Relaxed structures: Fm-3m Pt(111) on P63/mmc Zr3Al3C5(0001)

13 cells of Pt(111) on 9 of Zr3Al3C5(0001), with [4-1-3] along [11-20]; the film is strained by +0.0% and +0.0% in the plane and +0.2% along its normal. The learned potential PET-MAD placed the film on the substrate, for up to three pairs of terminations. DFT then relaxed up to 6 Å on each side of the interface, with the rest of the substrate held and the rest of the film rigid, and the same atoms of each slab alone.

The interface (Al27C45Pt78Zr27), relaxed in r2SCAN+rVV10:
177
Lattice="10.0328 0 0 -5.0164 8.6887 0 0 0 40.32" pbc="T T F"
Al 1.669 2.894 7.313
Al 5.013 2.894 7.313
Al 8.357 2.894 7.313
Al -0.003 5.79 7.313
Al 3.341 5.79 7.313
Al 6.685 5.79 7.313
Al -1.675 8.687 7.313
Al 1.669 8.687 7.313
Al 5.013 8.687 7.313
C 1.669 0.963 7.515
C 5.013 0.963 7.515
C 8.357 0.963 7.515
C -0.003 3.859 7.515
C 3.341 3.859 7.515
C 6.685 3.859 7.515
C -1.676 6.755 7.515
C 1.669 6.755 7.515
C 5.013 6.755 7.515
Al 1.674 0.967 9.48
Al 5.018 0.967 9.48
Al 8.362 0.967 9.48
Al 0.002 3.863 9.48
Al 3.346 3.863 9.48
Al 6.69 3.863 9.48
Al -1.67 6.759 9.48
Al 1.674 6.759 9.48
Al 5.018 6.759 9.48
C 0.001 0.001 10.361
C 3.346 0.001 10.361
C 6.69 0.001 10.361
C -1.671 2.897 10.361
C 1.673 2.897 10.361
C 5.018 2.897 10.361
C -3.343 5.794 10.361
C 0.001 5.794 10.361
C 3.346 5.794 10.361
Zr 0 1.931 11.786
Zr 3.344 1.931 11.786
Zr 6.689 1.931 11.786
Zr -1.672 4.827 11.786
Zr 1.672 4.827 11.786
Zr 5.016 4.827 11.786
Zr -3.344 7.723 11.786
Zr 0 7.723 11.786
Zr 3.344 7.723 11.786
C 1.672 0.965 13.039
C 5.016 0.965 13.039
C 8.361 0.965 13.039
C 0 3.862 13.039
C 3.344 3.862 13.039
C 6.688 3.862 13.039
C -1.672 6.758 13.039
C 1.672 6.758 13.039
C 5.016 6.758 13.039
Zr -0.001 0.002 14.448
Zr 3.342 0.002 14.447
Zr 6.688 0.003 14.448
Zr 1.67 2.899 14.448
Zr 5.014 2.897 14.449
Zr -0.002 5.796 14.447
Zr 3.343 5.794 14.445
Zr 6.686 5.794 14.45
Zr -1.673 2.899 14.454
C -0.005 1.934 15.797
C 3.342 1.934 15.787
C 6.687 1.935 15.799
C -1.676 4.827 15.799
C 1.668 4.827 15.792
C 5.015 4.83 15.794
C -3.348 7.726 15.787
C -0.004 7.724 15.788
C 3.34 7.728 15.793
Zr 1.673 0.969 17.139
Zr 5.02 0.961 17.139
Zr 8.376 0.954 17.147
Zr 0.004 3.882 17.147
Zr 3.335 3.866 17.14
Zr 6.675 3.855 17.147
Zr 5.015 6.747 17.142
Zr -1.671 6.762 17.137
Zr 1.683 6.76 17.139
C -0.008 0.022 18.521
C 3.339 0.001 18.506
C 1.682 2.91 18.516
C 5.023 2.89 18.524
C -0.018 5.787 18.514
C 3.339 5.796 18.489
C 6.663 5.802 18.524
C 1.669 8.676 18.518
C 8.353 2.905 18.58
Al 3.38 1.943 19.423
Al -3.384 7.747 19.415
Al 0.009 7.671 19.431
Al 6.712 1.877 19.476
Al 0.03 2 19.471
Al -1.738 4.842 19.47
Al 4.972 4.828 19.48
Al 1.698 4.852 19.487
Al 3.341 7.705 19.48
Pt 8.301 2.953 21.412
Pt 7.513 0.283 21.549
Pt 5.564 2.288 21.621
Pt 0.966 3.611 21.577
Pt 3.649 4.293 21.582
Pt 6.372 4.977 21.576
Pt -0.961 5.654 21.649
Pt 1.726 6.313 21.566
Pt 4.441 6.965 21.605
Pt 0.21 0.928 21.654
Pt 2.894 1.615 21.742
Pt -2.9 7.641 21.749
Pt -0.21 8.303 21.732
Pt 8.658 1.409 23.909
Pt 6.773 3.408 23.904
Pt -0.583 4.049 23.916
Pt 2.117 4.74 23.939
Pt 4.829 5.411 23.942
Pt 2.884 7.422 23.938
Pt 3.279 0.065 24.034
Pt 5.986 0.748 23.968
Pt 1.33 2.071 23.983
Pt 4.062 2.761 23.984
Pt -2.498 6.059 23.985
Pt 0.207 6.731 23.985
Pt -4.463 8.083 23.997
Pt 4.478 1.189 26.246
Pt 7.18 1.859 26.212
Pt -0.172 2.512 26.218
Pt 2.534 3.185 26.228
Pt 5.256 3.857 26.22
Pt -2.076 4.511 26.218
Pt 0.617 5.181 26.224
Pt 3.317 5.856 26.212
Pt 6.022 6.515 26.232
Pt -1.305 7.188 26.249
Pt 1.396 7.871 26.227
Pt 4.078 8.533 26.227
Pt 1.761 0.507 26.251
Pt 7.593 0.282 28.468
Pt 0.261 0.95 28.468
Pt 2.962 1.618 28.468
Pt 5.663 2.287 28.468
Pt -1.668 2.955 28.468
Pt 1.033 3.623 28.468
Pt 3.734 4.292 28.468
Pt 6.435 4.96 28.468
Pt -0.896 5.629 28.468
Pt 1.805 6.297 28.468
Pt 4.506 6.965 28.468
Pt -2.826 7.634 28.468
Pt -0.125 8.302 28.468
Pt 3.349 0.059 30.721
Pt 6.05 0.727 30.721
Pt 8.751 1.395 30.721
Pt 1.419 2.064 30.721
Pt 4.121 2.732 30.721
Pt 6.822 3.4 30.721
Pt -0.51 4.069 30.721
Pt 2.191 4.737 30.721
Pt 4.892 5.405 30.721
Pt -2.439 6.074 30.721
Pt 0.262 6.742 30.721
Pt 2.963 7.41 30.721
Pt -4.369 8.079 30.721
Pt 1.802 0.505 33.012
Pt 4.503 1.173 33.012
Pt 7.204 1.841 33.012
Pt -0.127 2.51 33.012
Pt 2.574 3.178 33.012
Pt 5.275 3.846 33.012
Pt -2.057 4.515 33.012
Pt 0.645 5.183 33.012
Pt 3.346 5.852 33.012
Pt 6.047 6.52 33.012
Pt -1.285 7.188 33.012
Pt 1.416 7.857 33.012
Pt 4.117 8.525 33.012

The strained slab of Fm-3m Pt(111) alone (Pt78), relaxed in r2SCAN+rVV10:
78
Lattice="10.0328 0 0 -5.0164 8.6887 0 0 0 25.6" pbc="T T F"
Pt 7.54 0.286 7.132
Pt 0.208 0.955 7.132
Pt 2.909 1.623 7.132
Pt 5.611 2.292 7.132
Pt 8.312 2.96 7.132
Pt 0.98 3.628 7.132
Pt 3.681 4.297 7.132
Pt 6.382 4.965 7.132
Pt -0.949 5.633 7.132
Pt 1.752 6.302 7.132
Pt 4.453 6.97 7.132
Pt -2.879 7.638 7.132
Pt -0.178 8.307 7.132
Pt 3.297 0.061 9.423
Pt 5.998 0.729 9.423
Pt 8.699 1.397 9.423
Pt 1.367 2.066 9.423
Pt 4.069 2.734 9.423
Pt 6.77 3.403 9.423
Pt -0.562 4.071 9.423
Pt 2.139 4.739 9.423
Pt 4.84 5.408 9.423
Pt -2.491 6.076 9.423
Pt 0.21 6.744 9.423
Pt 2.911 7.413 9.423
Pt -4.421 8.081 9.423
Pt 1.754 0.507 11.675
Pt 4.455 1.175 11.675
Pt 7.156 1.843 11.675
Pt -0.175 2.512 11.675
Pt 2.526 3.18 11.675
Pt 5.227 3.848 11.675
Pt -2.105 4.517 11.675
Pt 0.596 5.185 11.675
Pt 3.297 5.854 11.675
Pt 5.999 6.522 11.675
Pt -1.333 7.19 11.675
Pt 1.368 7.859 11.675
Pt 4.069 8.527 11.675
Pt 7.545 0.284 13.925
Pt 0.214 0.953 13.925
Pt 2.915 1.621 13.925
Pt 5.616 2.289 13.925
Pt 8.317 2.958 13.925
Pt 0.985 3.626 13.925
Pt 3.687 4.295 13.925
Pt 6.388 4.963 13.925
Pt -0.944 5.631 13.925
Pt 1.757 6.3 13.925
Pt 4.458 6.968 13.925
Pt -2.873 7.636 13.925
Pt -0.172 8.305 13.925
Pt 3.301 0.061 16.177
Pt 6.002 0.73 16.177
Pt 8.704 1.398 16.177
Pt 1.372 2.066 16.177
Pt 4.073 2.735 16.177
Pt 6.774 3.403 16.177
Pt -0.558 4.071 16.177
Pt 2.144 4.74 16.177
Pt 4.845 5.408 16.177
Pt -2.487 6.077 16.177
Pt 0.214 6.745 16.177
Pt 2.915 7.413 16.177
Pt -4.416 8.082 16.177
Pt 1.755 0.507 18.468
Pt 4.456 1.176 18.468
Pt 7.157 1.844 18.468
Pt -0.175 2.513 18.468
Pt 2.526 3.181 18.468
Pt 5.228 3.849 18.468
Pt -2.104 4.518 18.468
Pt 0.597 5.186 18.468
Pt 3.298 5.854 18.468
Pt 5.999 6.523 18.468
Pt -1.332 7.191 18.468
Pt 1.369 7.859 18.468
Pt 4.07 8.528 18.468
